Relaxed structures: In0.9375Al0.0625As0.875Sb0.125/In0.5Al0.5As0.6875Sb0.3125 on GaSb(001)

Each layer is strained to the substrate's lattice, and an alloy is one quasirandom cell.

A superlattice of the two layers (Al13As40In35Sb8), relaxed in r2SCAN:
96
Lattice="8.6394 0 0 0 8.6394 0 0 0 36.0934" pbc="T T T"
In 0.02 8.621 0.639
In 0.006 4.331 0.737
In 4.277 0.061 0.797
In 4.298 4.263 0.825
As 6.51 0.013 2.191
As 2.138 4.325 2.336
As 6.487 4.308 2.3
As 2.106 8.633 2.28
In 2.135 2.137 3.826
In 6.497 2.11 3.78
In 2.168 6.502 3.846
In 6.458 6.531 3.762
As 4.337 2.031 5.32
As 8.615 2.141 5.337
As 8.603 6.505 5.306
As 4.344 6.601 5.376
In 4.396 4.29 6.728
Al 4.33 0.025 6.808
In 8.537 4.333 6.793
In 8.632 8.632 6.874
As 2.288 0.032 8.26
As 6.353 0.022 8.269
Sb 2.171 4.309 8.38
As 6.444 4.299 8.374
In 6.376 6.511 9.818
In 6.456 2.126 9.903
In 2.284 6.617 9.907
In 2.181 2.043 9.99
As 4.344 2.133 11.498
As 8.616 2.097 11.472
As 4.355 6.507 11.506
Sb 8.625 6.533 11.47
In 0.007 4.225 13.04
In 4.326 4.315 12.996
In 4.356 0.006 13.056
In 8.613 0.086 13.18
As 2.183 4.294 14.549
As 2.209 0.027 14.608
As 6.47 4.305 14.555
As 6.439 0.02 14.673
In 2.231 2.182 16.142
In 6.464 6.445 16.123
In 2.188 6.462 16.074
In 6.426 2.202 16.155
As 0.011 2.164 17.577
As 0.025 6.485 17.582
As 4.306 6.379 17.68
As 4.328 2.256 17.768
In 0.019 0.014 19.097
In 0.035 4.316 19.083
Al 4.309 4.348 19.125
In 4.321 8.606 19.167
As 6.406 4.41 20.487
As 2.258 4.315 20.566
As 2.139 0.017 20.684
As 6.522 8.563 20.654
Al 6.57 6.425 21.926
Al 2.101 6.452 21.893
Al 2.173 2.199 21.954
In 6.479 2.228 22.021
As 0.038 6.351 23.285
As 4.183 2.199 23.421
As 0.148 2.278 23.388
Sb 4.315 6.47 23.38
Al 4.28 0.123 24.761
Al 0.151 4.341 24.796
In 0.051 8.606 24.76
Al 4.192 4.23 24.859
Sb 6.493 4.269 26.2
Sb 6.378 0.054 26.332
As 2.173 4.375 26.311
Sb 2.279 8.568 26.447
Al 2.297 6.318 27.864
In 6.32 6.426 27.938
In 2.18 2.279 27.98
In 6.453 2.217 28.082
Sb 0.101 6.457 29.34
As 0.022 2.185 29.496
As 4.174 6.325 29.496
As 4.287 2.283 29.618
In 0.057 0.052 31.006
Al 4.27 4.337 31.023
In 4.247 8.597 30.968
In 0.023 4.273 31.053
As 6.37 4.404 32.396
As 6.475 8.548 32.433
As 2.246 4.295 32.522
As 2.152 0.022 32.609
Al 2.073 6.453 33.819
Al 6.554 6.463 33.78
Al 2.177 2.184 33.913
In 6.43 2.169 33.868
As 8.627 6.442 35.178
Sb 4.321 6.476 35.235
As 0.081 2.19 35.257
As 4.207 2.168 35.331
